Relaxed structures from a DFT study of interstitial H in amorphous In-Ga-Zn oxide (In:Ga:Zn = 1:2:1)

They can include metastable forms and reference structures, such as a clean host or a free molecule. Learned potentials proposed many of the starting structures, and made any amorphous part.

A periodic cell (Ga36HIn18O99Zn18, charge +1), relaxed in r2SCAN:
172
Lattice="12.8828 0 0 0 12.8828 0 0 0 12.8828" pbc="T T T"
O 3.633 5.643 0.293
Ga 1.174 9.272 0.525
O 3.315 2.671 0.618
O 9.37 6.854 0.807
O 12.757 5.269 0.875
Ga 4.576 7.216 0.859
Zn 4.812 1.378 0.996
In 1.708 6.341 1.033
O 6.371 6.668 1.124
In 10.956 8.185 1.083
O 10.248 10.191 1.192
In 8.191 10.497 1.186
O 8.754 2.091 1.259
Ga 9.42 3.844 1.371
Ga 2.303 12.031 1.436
Zn 12.278 1.029 1.475
Ga 6.245 4.793 1.496
O 6.76 11.911 1.524
O 0.201 8.126 1.586
O 2.319 10.216 1.582
Ga 5.124 11.101 1.611
O 4.002 12.563 1.895
O 3.166 7.526 1.975
O 7.943 4.681 2.166
O 1.069 0.188 2.273
Zn 8.136 6.886 2.314
Zn 3.301 3.775 2.444
O 5.117 9.484 2.433
O 5.926 1.689 2.54
Ga 12.59 4.473 2.605
Ga 7.734 1.441 2.674
O 10.659 3.983 2.729
O 1.746 4.937 2.713
O 4.993 4.737 2.841
O 7.92 8.995 2.784
O 12.83 2.612 2.889
Zn 3.218 9.112 3.021
O 11.225 0.326 3.116
O 11.049 8.028 3.194
Ga 12.771 8.64 3.363
Ga 1.418 1.666 3.483
O 3.106 2.266 3.654
O 8.204 12.836 3.729
Ga 6.305 9.014 3.813
Zn 12.786 12.098 3.812
O 0.382 10.301 3.947
Zn 4.671 1.058 3.965
In 10.818 2.307 4.027
O 8.537 2.524 4.097
O 8.819 6.527 4.051
Zn 8.327 4.46 4.202
O 12.406 5.485 4.151
Ga 9.924 12.31 4.18
O 1.212 7.835 4.305
In 9.505 8.91 4.293
Ga 5.206 5.654 4.426
O 5.421 7.499 4.474
O 10.445 10.677 4.562
In 1.572 5.841 4.658
Zn 10.728 6.123 4.677
O 0.764 0.688 4.901
O 3.328 9.521 4.888
O 5.95 10.5 4.924
O 3.644 12.502 4.967
O 6.718 5.045 5.343
O 3.627 5.618 5.409
O 10.191 0.766 5.534
O 7.742 8.749 5.507
O 5.818 1.653 5.628
In 7.955 0.991 5.659
O 1.423 3.995 5.704
In 1.354 9.497 5.71
Ga 4.337 10.97 5.783
O 11.423 2.992 5.921
O 10.288 7.692 5.942
Ga 2.165 0.181 5.972
O 9.426 4.945 5.968
In 8.154 6.691 6.105
In 4.055 7.848 6.178
Ga 7.24 10.414 6.229
O 8.422 11.805 6.387
Zn 6.49 3.451 6.471
O 1.527 11.466 6.606
In 3.153 3.673 6.726
Ga 0.096 3.538 6.834
O 2.034 7.551 6.754
Ga 11.351 1.202 6.993
O 3.111 1.461 7.019
O 5.421 12.073 7.021
Ga 4.921 0.961 7.132
O 12.62 9.399 7.057
O 7.889 2.366 7.24
Ga 10.16 3.92 7.277
Ga 11.012 8.575 7.333
O 3.961 9.795 7.283
O 0.25 1.743 7.446
O 4.963 3.816 7.572
O 5.414 7.103 7.553
H 1.921 7.461 7.71
O 11.275 12.33 7.674
O 11.922 4.75 7.774
Ga 9.591 11.556 7.826
O 6.971 9.967 7.982
In 0.057 11.177 8.099
O 10.383 2.246 8.197
O 8.042 7.097 8.178
Ga 6.579 8.25 8.413
O 10.102 9.861 8.363
O 1.897 3.837 8.504
Zn 5.215 5.409 8.599
O 11.106 7.446 8.829
O 5.515 1.012 8.936
Ga 3.239 10.297 8.874
O 9.362 4.437 8.96
In 6.207 11.746 8.96
O 8.496 12.511 9.045
Ga 12.092 5.954 9.14
In 8.525 1.776 9.154
In 1.176 1.835 9.281
O 1.785 11.354 9.261
Ga 8.304 5.816 9.484
O 0.951 6.497 9.567
Ga 2.208 5.082 9.825
O 2.86 8.671 9.761
O 6.661 5.099 9.895
O 3.81 5.986 9.872
O 4.402 11.204 9.921
Zn 10.668 3.464 10.087
O 5.871 8.412 10.085
O 0.039 9.528 10.085
O 12.81 0.155 10.193
In 10.886 8.93 10.31
Ga 4.539 1.583 10.377
O 12.529 2.806 10.368
Ga 1.202 8.15 10.437
O 2.713 1.342 10.537
Ga 4.221 7.641 10.52
O 4.606 3.394 10.701
O 11.522 5.242 10.746
O 6.907 11.102 10.803
Zn 8.791 11.584 10.79
O 10.114 1.735 10.917
O 7.515 2.283 10.907
Ga 6.43 3.727 11.087
O 8.761 6.577 11.074
O 10.454 10.741 11.131
In 0.809 11.431 11.099
Ga 11.849 1.21 11.378
O 1.971 4.334 11.494
Ga 5.98 9.618 11.623
Zn 3.87 11.986 11.579
O 5.095 0.717 11.978
Ga 10.271 6.03 12.037
O 11.246 7.682 11.963
In 12.801 4.056 12.081
O 1.617 7.922 12.221
O 4.676 8.185 12.206
Zn 8.853 1.423 12.342
Ga 3.775 4.051 12.282
Zn 2.027 1.581 12.404
Zn 6.617 12.417 12.387
Zn 7.728 7.314 12.544
O 2.176 12.401 12.476
O 7.477 9.176 12.623
O 8.582 12.378 12.558
O 10.184 4.272 12.666
O 4.97 10.827 12.663
O 0.167 2.062 12.793
O 5.844 3.951 12.838
O 12.851 10.532 12.781
Ga 11.055 11.229 12.804
O 11.415 0.103 12.869

A periodic cell (Ga36HIn18O99Zn18, charge +1), relaxed in HSE06:
172
Lattice="12.8828 0 0 0 12.8828 0 0 0 12.8828" pbc="T T T"
O 3.618 5.614 0.312
Ga 1.142 9.272 0.522
O 3.315 2.657 0.608
O 9.366 6.867 0.818
Ga 4.57 7.182 0.847
O 12.788 5.249 0.878
Zn 4.798 1.358 0.993
In 1.71 6.342 1.046
O 6.365 6.66 1.135
In 10.939 8.2 1.089
O 10.228 10.194 1.175
In 8.18 10.467 1.189
O 8.751 2.102 1.263
Ga 9.426 3.845 1.377
Ga 2.289 12.016 1.404
Zn 12.273 1.03 1.477
Ga 6.254 4.79 1.499
O 6.756 11.869 1.499
O 0.176 8.132 1.589
O 2.289 10.209 1.578
Ga 5.115 11.085 1.586
O 3.99 12.537 1.848
O 3.171 7.52 1.965
O 7.949 4.681 2.169
O 1.069 0.177 2.255
Zn 8.148 6.877 2.332
Zn 3.315 3.783 2.443
O 5.115 9.495 2.444
O 5.936 1.673 2.526
Ga 12.602 4.463 2.605
Ga 7.742 1.469 2.687
O 10.675 3.959 2.723
O 1.756 4.941 2.719
O 7.919 8.989 2.8
O 12.846 2.609 2.889
O 5.014 4.734 2.854
Zn 3.222 9.114 3.005
O 11.229 0.345 3.135
O 11.037 8.048 3.192
Ga 12.763 8.637 3.366
Ga 1.429 1.652 3.457
O 3.11 2.254 3.625
O 8.206 12.863 3.736
Ga 6.3 9.014 3.81
Zn 12.797 12.097 3.808
Zn 4.692 1.081 3.976
In 10.826 2.315 4.039
O 0.37 10.292 3.96
O 8.547 2.535 4.109
O 12.414 5.48 4.142
O 8.834 6.518 4.068
Zn 8.328 4.47 4.217
Ga 9.92 12.331 4.18
O 1.186 7.822 4.32
In 9.51 8.92 4.305
Ga 5.215 5.66 4.437
O 5.439 7.501 4.484
O 10.424 10.692 4.535
In 1.579 5.838 4.646
Zn 10.747 6.133 4.691
O 0.797 0.683 4.885
O 3.332 9.509 4.882
O 5.964 10.475 4.942
O 3.678 12.488 4.95
O 6.725 5.051 5.356
O 3.625 5.643 5.397
O 10.19 0.781 5.539
O 7.777 8.747 5.528
O 5.834 1.648 5.625
In 7.966 0.995 5.667
O 1.432 4.026 5.734
In 1.365 9.491 5.698
Ga 4.35 10.958 5.78
Ga 2.203 0.176 5.935
O 11.432 2.999 5.926
O 10.314 7.706 5.948
O 9.439 4.954 5.993
In 8.187 6.697 6.112
In 4.055 7.85 6.169
Ga 7.26 10.41 6.234
O 8.433 11.806 6.391
Zn 6.489 3.446 6.477
O 1.553 11.469 6.572
In 3.142 3.66 6.748
Ga 0.099 3.544 6.84
O 2.046 7.584 6.762
Ga 11.338 1.229 7.002
O 3.136 1.463 6.973
O 5.431 12.069 7.014
Ga 4.935 0.953 7.124
O 12.635 9.422 7.052
O 7.851 2.321 7.267
Ga 10.185 3.952 7.306
Ga 11.036 8.587 7.34
O 3.947 9.802 7.276
O 0.24 1.759 7.463
O 4.951 3.837 7.552
O 5.39 7.125 7.562
H 1.94 7.509 7.715
O 11.277 12.353 7.672
O 11.938 4.761 7.785
Ga 9.598 11.562 7.829
O 6.968 9.969 7.98
In 0.068 11.22 8.025
O 10.363 2.267 8.193
O 8.022 7.087 8.175
Ga 6.574 8.255 8.404
O 10.123 9.872 8.358
O 1.899 3.828 8.516
Zn 5.214 5.419 8.591
O 11.132 7.463 8.836
O 5.49 0.995 8.933
Ga 3.213 10.293 8.862
O 9.388 4.474 8.973
In 6.178 11.732 8.954
O 8.506 12.507 9.045
In 8.531 1.756 9.157
Ga 12.093 5.958 9.159
O 1.738 11.329 9.238
In 1.141 1.856 9.304
Ga 8.292 5.82 9.491
O 0.954 6.487 9.588
Ga 2.212 5.077 9.827
O 2.859 8.673 9.774
O 6.66 5.082 9.882
O 3.806 5.984 9.869
O 4.364 11.229 9.888
Zn 10.638 3.489 10.142
O 5.863 8.422 10.072
O 0.053 9.502 10.131
O 12.809 0.176 10.219
In 10.915 8.939 10.315
Ga 4.522 1.57 10.372
O 12.51 2.825 10.382
O 2.696 1.353 10.52
Ga 4.225 7.639 10.503
Ga 1.214 8.133 10.46
O 4.61 3.375 10.713
O 11.533 5.26 10.769
O 6.883 11.09 10.785
Zn 8.775 11.57 10.784
O 10.111 1.744 10.926
O 7.523 2.292 10.89
Ga 6.427 3.721 11.081
O 8.74 6.554 11.09
O 10.443 10.731 11.133
In 0.778 11.422 11.075
Ga 11.839 1.222 11.395
O 1.978 4.323 11.487
Ga 5.984 9.598 11.617
Zn 3.868 11.968 11.575
O 5.086 0.698 11.965
Ga 10.26 6.043 12.045
O 11.212 7.698 11.975
In 12.82 4.061 12.08
O 1.614 7.914 12.245
O 4.703 8.135 12.192
Zn 8.842 1.418 12.345
Ga 3.775 4.035 12.284
Zn 2.019 1.567 12.391
O 2.159 12.377 12.447
Zn 6.608 12.392 12.372
O 8.566 12.381 12.536
Zn 7.719 7.305 12.56
O 7.479 9.171 12.615
O 4.951 10.785 12.645
O 10.179 4.291 12.675
O 0.161 2.066 12.787
O 5.851 3.972 12.83
O 12.839 10.543 12.774
Ga 11.04 11.236 12.797
O 11.397 0.108 12.877

A periodic cell (Ga36In18O99Zn18), relaxed in r2SCAN:
171
Lattice="12.8828 0 0 0 12.8828 0 0 0 12.8828" pbc="T T T"
O 11.393 0.127 0.018
O 3.611 5.566 0.367
Ga 1.15 9.283 0.476
O 3.299 2.637 0.643
O 9.343 6.831 0.824
O 12.797 5.257 0.945
Ga 4.589 7.137 0.853
Zn 4.79 1.358 1.022
In 1.698 6.365 1.117
In 10.899 8.193 1.065
O 6.383 6.62 1.163
O 10.226 10.209 1.189
In 8.166 10.465 1.207
O 8.816 2.101 1.298
Ga 9.485 3.857 1.436
Ga 2.279 12.022 1.429
Zn 12.289 1.04 1.498
Ga 6.274 4.739 1.524
O 0.119 8.168 1.505
O 6.707 11.853 1.469
O 2.252 10.212 1.597
Ga 5.071 11.037 1.577
O 3.192 7.545 1.918
O 3.99 12.529 1.864
O 7.971 4.652 2.202
O 1.082 0.208 2.289
Zn 8.119 6.869 2.341
O 5.952 1.667 2.54
Zn 3.295 3.838 2.511
O 5.079 9.457 2.453
Ga 7.764 1.461 2.692
Ga 12.671 4.518 2.719
O 10.69 4.027 2.823
O 1.761 4.997 2.832
O 7.882 8.973 2.8
O 12.855 2.636 2.934
O 5.037 4.707 2.874
Zn 3.132 9.068 3.044
O 11.246 0.335 3.137
O 11.026 8.051 3.18
Ga 12.738 8.704 3.287
Ga 1.448 1.686 3.505
O 3.14 2.272 3.661
O 8.219 12.833 3.716
Ga 6.251 8.995 3.831
Zn 12.826 12.126 3.845
Zn 4.702 1.061 3.983
O 1.322 7.91 3.977
O 0.314 10.321 3.995
In 10.851 2.31 4.06
O 8.558 2.515 4.125
O 8.817 6.526 4.073
Zn 8.355 4.451 4.236
O 12.438 5.564 4.238
Ga 9.938 12.308 4.176
In 9.476 8.884 4.303
Ga 5.241 5.621 4.466
O 5.395 7.472 4.513
O 10.373 10.664 4.599
Zn 10.725 6.113 4.709
In 1.586 5.996 4.839
O 0.794 0.703 4.922
O 3.353 9.556 4.883
O 5.97 10.509 4.923
O 3.678 12.507 4.954
O 6.758 5.025 5.384
O 3.694 5.444 5.432
O 10.209 0.754 5.547
O 7.727 8.728 5.537
O 5.846 1.64 5.646
In 7.973 0.983 5.671
O 1.401 4.002 5.705
In 1.371 9.364 5.667
Ga 4.338 10.95 5.776
Ga 2.198 0.148 5.967
O 11.431 2.987 5.958
O 9.444 4.942 5.99
O 10.266 7.681 5.958
In 8.152 6.679 6.134
In 3.992 7.804 6.231
Ga 7.25 10.41 6.23
O 8.411 11.818 6.416
Zn 6.496 3.438 6.514
O 1.99 7.417 6.472
O 1.565 11.409 6.548
In 3.161 3.658 6.682
Ga 0.12 3.544 6.874
Ga 11.365 1.195 7.015
O 3.121 1.44 7.018
O 12.607 9.371 7.006
O 5.404 12.062 7.032
Ga 4.929 0.958 7.149
O 7.921 2.365 7.252
Ga 10.162 3.898 7.293
Ga 11.011 8.56 7.335
O 3.986 9.76 7.298
O 0.254 1.734 7.469
O 4.956 3.74 7.611
O 5.425 7.071 7.553
O 11.289 12.317 7.682
O 11.912 4.728 7.82
Ga 9.596 11.556 7.839
O 6.996 9.968 7.988
In 0.081 11.144 8.01
O 10.394 2.226 8.225
O 8.044 7.089 8.209
Ga 6.574 8.248 8.391
O 10.107 9.857 8.363
O 1.893 3.82 8.493
Zn 5.187 5.371 8.582
O 11.098 7.442 8.837
O 5.545 1.012 8.948
Ga 3.24 10.297 8.863
O 9.338 4.404 8.967
In 6.207 11.733 8.965
O 8.501 12.508 9.063
In 8.526 1.778 9.178
Ga 12.089 5.957 9.164
O 1.765 11.355 9.217
In 1.178 1.84 9.303
Ga 8.274 5.779 9.492
O 0.925 6.455 9.654
Ga 2.197 5.065 9.819
O 2.885 8.706 9.812
O 6.63 5.059 9.88
O 3.801 5.967 9.864
O 4.371 11.276 9.884
O 5.839 8.47 10.04
Zn 10.697 3.457 10.068
O 0.052 9.51 10.069
O 12.814 0.188 10.225
In 10.902 8.952 10.3
Ga 4.542 1.556 10.385
O 12.544 2.826 10.4
Ga 1.225 8.133 10.412
O 2.718 1.322 10.544
Ga 4.232 7.623 10.493
O 4.599 3.364 10.734
O 11.489 5.237 10.761
O 6.883 11.111 10.835
Zn 8.776 11.59 10.809
O 10.122 1.753 10.937
O 7.519 2.276 10.934
Ga 6.418 3.713 11.105
O 8.687 6.465 11.124
O 10.448 10.76 11.127
In 0.798 11.427 11.057
Ga 11.855 1.231 11.413
O 1.968 4.296 11.487
Ga 5.985 9.588 11.627
Zn 3.863 11.963 11.587
O 11.167 7.686 11.943
O 5.088 0.686 11.992
Ga 10.241 6.012 12.047
In 12.789 4.078 12.125
O 1.633 7.925 12.209
O 4.796 8.036 12.179
Ga 3.739 4.01 12.302
Zn 8.878 1.442 12.372
Zn 2.018 1.565 12.41
Zn 6.63 12.441 12.394
O 2.156 12.386 12.467
Zn 7.681 7.274 12.569
O 7.496 9.153 12.61
O 4.867 10.704 12.643
O 8.586 12.4 12.571
O 10.266 4.272 12.739
O 12.829 10.554 12.744
O 0.166 2.072 12.822
Ga 11.038 11.253 12.803
O 5.861 3.923 12.861

A periodic cell (Ga36HIn18O99Zn18, charge -1), relaxed in r2SCAN:
172
Lattice="12.8828 0 0 0 12.8828 0 0 0 12.8828" pbc="T T T"
O 11.463 0.079 0.012
O 3.686 5.609 0.32
Ga 1.146 9.235 0.52
O 3.362 2.657 0.595
O 12.763 5.229 0.828
O 9.409 6.806 0.817
Ga 4.6 7.238 0.804
O 10.256 9.989 0.876
Zn 4.839 1.338 0.965
In 1.736 6.327 0.993
O 6.381 6.66 1.021
In 11.019 8.093 1.136
O 8.741 2.055 1.304
Ga 9.376 3.83 1.372
Ga 2.371 11.998 1.449
Zn 12.293 1.004 1.49
Ga 6.245 4.822 1.459
O 2.299 10.194 1.534
In 8.324 10.424 1.526
O 6.915 11.94 1.613
O 0.256 8.097 1.695
Ga 5.269 11.131 1.712
O 4.057 12.545 1.946
O 3.196 7.524 1.959
O 7.922 4.687 2.171
O 1.08 0.128 2.278
Zn 8.14 6.862 2.31
Zn 3.337 3.817 2.379
O 5.898 1.763 2.532
O 5.167 9.505 2.519
Ga 12.563 4.429 2.551
Ga 7.686 1.436 2.717
O 10.662 3.93 2.691
O 1.74 4.934 2.675
O 12.832 2.567 2.815
O 5.011 4.787 2.82
O 7.769 8.759 2.854
Zn 3.271 9.13 2.967
O 11.135 0.292 3.285
O 11.011 8.019 3.272
O 9.599 10.719 3.346
Ga 1.443 1.668 3.429
Ga 12.756 8.564 3.49
O 3.098 2.325 3.588
Zn 12.786 12.138 3.837
O 7.982 0.064 3.938
Zn 4.701 1.254 4.017
In 10.718 2.251 4.018
Ga 6.212 8.914 4.005
O 8.522 2.575 4.118
O 12.397 5.479 4.087
O 8.843 6.465 4.059
O 12.837 10.282 4.133
Zn 8.305 4.491 4.228
Ga 9.678 12.232 4.313
Ga 5.166 5.66 4.433
In 9.394 8.954 4.371
O 2.962 10.233 4.457
In 1.558 5.749 4.637
Zn 10.727 6.154 4.649
O 5.057 7.522 4.623
O 1.182 7.826 4.564
O 0.821 0.724 4.863
O 5.812 10.468 5.043
O 3.834 12.808 5.272
O 6.693 5.111 5.361
O 3.598 5.349 5.357
O 7.564 8.66 5.509
O 9.989 0.645 5.696
O 1.371 3.942 5.74
In 1.37 9.704 5.695
Ga 4.135 10.93 5.712
In 7.796 1.141 5.775
O 5.681 1.866 5.753
O 11.312 2.875 5.908
O 10.29 7.767 5.945
O 9.454 4.971 5.999
O 9.076 10.983 6.029
Ga 2.112 0.312 6.098
In 8.165 6.685 6.117
Ga 7.23 10.632 6.223
In 3.807 7.452 6.489
Zn 6.41 3.559 6.614
O 1.379 11.623 6.637
Ga 12.862 3.486 6.78
In 3.15 3.63 6.789
O 6.772 12.466 6.806
H 2.184 6.848 6.903
Ga 4.854 0.621 6.997
Ga 11.322 1.109 7.014
O 3.299 9.471 6.96
O 12.75 9.303 7.121
O 3.038 1.498 7.226
O 8.045 2.661 7.269
Ga 9.915 3.775 7.287
O 0.221 1.711 7.419
Ga 11.117 8.495 7.382
O 4.38 11.666 7.496
O 11.372 12.226 7.63
O 4.926 3.98 7.689
O 5.382 7.112 7.745
Ga 9.721 11.386 7.746
O 11.888 4.665 7.787
O 6.907 9.967 7.928
O 10.409 2.169 8.249
O 8.068 7.067 8.187
In 0.104 11.089 8.238
Ga 6.65 8.256 8.447
O 10.234 9.753 8.445
O 1.959 3.845 8.57
Ga 3.359 10.401 8.671
Zn 5.268 5.426 8.831
O 5.507 0.909 8.866
O 11.189 7.361 8.86
In 6.214 11.732 8.912
O 8.662 12.415 8.918
O 9.402 4.423 9.018
Ga 12.152 5.851 9.144
In 8.572 1.652 9.158
In 1.29 1.806 9.195
O 1.901 11.353 9.282
Ga 8.384 5.833 9.531
O 0.978 6.441 9.636
O 2.944 8.672 9.658
Ga 2.282 5.099 9.856
Zn 10.753 3.394 10.038
O 6.769 5.107 10.04
O 4.529 10.874 10.046
O 3.872 6.002 10.086
O 0.118 9.508 10.075
O 0.002 0.087 10.19
O 6.058 8.329 10.183
Ga 4.601 1.53 10.335
O 12.626 2.735 10.335
Ga 1.319 8.138 10.363
In 10.97 8.854 10.376
O 2.773 1.314 10.52
Ga 4.294 7.746 10.509
O 4.694 3.345 10.684
O 7.002 11.113 10.748
Zn 8.877 11.541 10.741
O 11.569 5.152 10.768
O 10.195 1.704 10.935
O 7.56 2.19 10.884
O 8.904 6.713 11.04
O 10.593 10.775 10.996
Ga 6.515 3.653 11.114
In 0.944 11.405 11.121
Ga 11.932 1.159 11.363
O 2.049 4.308 11.515
Ga 6.061 9.671 11.64
Zn 3.981 11.903 11.573
O 5.168 0.676 11.953
In 0.018 3.999 12.036
Ga 10.323 5.986 12.046
O 11.37 7.594 12.009
O 1.61 7.901 12.207
O 4.636 8.313 12.218
Ga 3.851 4.032 12.257
Zn 8.949 1.395 12.373
Zn 2.098 1.553 12.369
Zn 6.742 12.358 12.429
Zn 7.843 7.435 12.53
O 2.292 12.389 12.488
O 8.688 12.381 12.495
O 10.055 4.242 12.635
O 7.503 9.262 12.749
Ga 11.066 11.209 12.719
O 0.235 2.018 12.78
O 5.884 3.878 12.849
O 0.004 10.524 12.752
O 5.143 10.906 12.751

A periodic cell (Ga36HIn18O99Zn18, charge -1), relaxed in HSE06:
172
Lattice="12.8828 0 0 0 12.8828 0 0 0 12.8828" pbc="T T T"
O 11.456 0.087 0.025
O 3.667 5.586 0.33
Ga 1.121 9.238 0.508
O 3.358 2.645 0.586
O 12.799 5.217 0.843
O 9.413 6.823 0.827
Ga 4.594 7.203 0.786
O 10.253 10.024 0.907
Zn 4.83 1.327 0.962
In 1.735 6.332 1.009
O 6.374 6.644 1.023
In 10.998 8.125 1.134
O 8.745 2.074 1.311
Ga 9.398 3.835 1.39
Ga 2.365 11.99 1.42
Zn 12.31 1.014 1.487
Ga 6.256 4.812 1.46
O 2.275 10.192 1.522
In 8.314 10.385 1.555
O 6.925 11.894 1.593
O 0.228 8.113 1.686
Ga 5.274 11.116 1.693
O 3.199 7.523 1.936
O 4.055 12.52 1.902
O 7.933 4.688 2.173
O 1.089 0.123 2.267
Zn 8.158 6.844 2.325
Zn 3.342 3.83 2.387
O 5.913 1.747 2.52
O 5.177 9.516 2.538
Ga 12.582 4.424 2.565
Ga 7.7 1.467 2.731
O 10.684 3.906 2.704
O 1.75 4.95 2.695
O 12.855 2.563 2.811
O 5.031 4.782 2.826
O 7.765 8.737 2.87
Zn 3.279 9.139 2.935
O 11.133 0.295 3.322
O 11 8.04 3.267
Ga 1.459 1.656 3.415
O 9.567 10.711 3.379
Ga 12.744 8.572 3.482
O 3.108 2.316 3.567
Zn 12.798 12.143 3.842
O 7.99 0.086 3.94
Zn 4.72 1.271 4.022
In 10.72 2.248 4.032
Ga 6.214 8.906 4.02
O 8.54 2.579 4.129
O 12.405 5.477 4.091
O 8.86 6.454 4.075
O 12.854 10.283 4.126
Zn 8.308 4.491 4.245
Ga 9.672 12.238 4.318
Ga 5.17 5.647 4.445
In 9.39 8.943 4.382
O 2.984 10.187 4.469
In 1.56 5.758 4.649
O 5.069 7.509 4.633
O 1.161 7.822 4.551
Zn 10.742 6.158 4.666
O 0.852 0.723 4.855
O 5.826 10.447 5.066
O 3.856 12.788 5.241
O 3.598 5.335 5.35
O 6.699 5.11 5.37
O 7.578 8.642 5.517
O 9.98 0.636 5.721
In 1.381 9.685 5.677
Ga 4.144 10.921 5.705
In 7.807 1.126 5.792
O 5.709 1.847 5.75
O 1.363 3.982 5.777
O 11.316 2.864 5.912
O 9.458 4.97 6.017
O 10.3 7.775 5.95
O 9.073 10.987 6.049
Ga 2.152 0.295 6.069
In 8.181 6.68 6.122
Ga 7.238 10.634 6.24
In 3.822 7.468 6.472
Zn 6.408 3.545 6.618
O 1.4 11.612 6.599
Ga 12.853 3.494 6.791
In 3.137 3.63 6.8
H 2.189 6.872 6.832
O 6.774 12.462 6.82
Ga 4.865 0.616 6.99
Ga 11.32 1.122 7.026
O 3.294 9.467 6.968
O 12.758 9.304 7.101
O 3.067 1.503 7.167
O 8.045 2.646 7.279
Ga 9.908 3.779 7.305
O 0.216 1.73 7.439
Ga 11.127 8.504 7.383
O 4.367 11.669 7.474
O 11.392 12.237 7.633
O 4.915 3.988 7.67
Ga 9.738 11.402 7.747
O 11.883 4.668 7.803
O 5.357 7.127 7.757
O 6.897 9.964 7.932
O 8.047 7.054 8.185
In 0.119 11.087 8.179
O 10.406 2.18 8.255
Ga 6.643 8.255 8.443
O 10.263 9.771 8.442
O 1.964 3.838 8.582
Ga 3.337 10.408 8.659
Zn 5.25 5.427 8.821
O 5.486 0.889 8.867
O 11.201 7.379 8.864
In 6.182 11.718 8.91
O 8.688 12.433 8.914
O 9.397 4.434 9.023
In 8.583 1.652 9.162
In 1.25 1.832 9.222
Ga 12.147 5.861 9.152
O 1.867 11.35 9.26
Ga 8.362 5.826 9.535
O 0.977 6.442 9.632
O 2.938 8.681 9.674
Ga 2.275 5.099 9.86
O 6.751 5.095 10.022
O 4.501 10.894 10.018
Zn 10.746 3.419 10.053
O 3.858 6.008 10.078
O 0.129 9.504 10.074
O 0 0.124 10.22
O 6.051 8.333 10.176
Ga 4.583 1.52 10.329
O 12.614 2.765 10.353
Ga 1.322 8.133 10.368
In 10.999 8.876 10.369
O 2.756 1.321 10.5
Ga 4.292 7.748 10.496
O 4.685 3.329 10.694
O 6.991 11.09 10.727
Zn 8.867 11.554 10.727
O 11.574 5.177 10.782
O 10.197 1.735 10.946
O 7.564 2.213 10.863
O 10.571 10.763 11.015
Ga 6.498 3.653 11.106
O 8.871 6.668 11.061
In 0.916 11.414 11.095
Ga 11.919 1.181 11.386
O 2.042 4.305 11.511
Ga 6.083 9.647 11.643
Zn 3.985 11.888 11.575
O 5.159 0.662 11.94
In 0.018 4.013 12.045
O 11.33 7.623 12.011
Ga 10.316 6.001 12.051
O 1.593 7.898 12.213
O 4.656 8.278 12.209
Ga 3.839 4.018 12.259
Zn 8.925 1.428 12.367
Zn 2.091 1.545 12.353
Zn 6.737 12.331 12.415
O 8.667 12.424 12.448
Zn 7.828 7.413 12.546
O 2.278 12.37 12.462
O 10.094 4.266 12.669
O 12.877 10.529 12.726
O 5.144 10.874 12.736
Ga 11.056 11.222 12.72
O 0.231 2.03 12.774
O 5.885 3.892 12.842
O 7.516 9.249 12.756
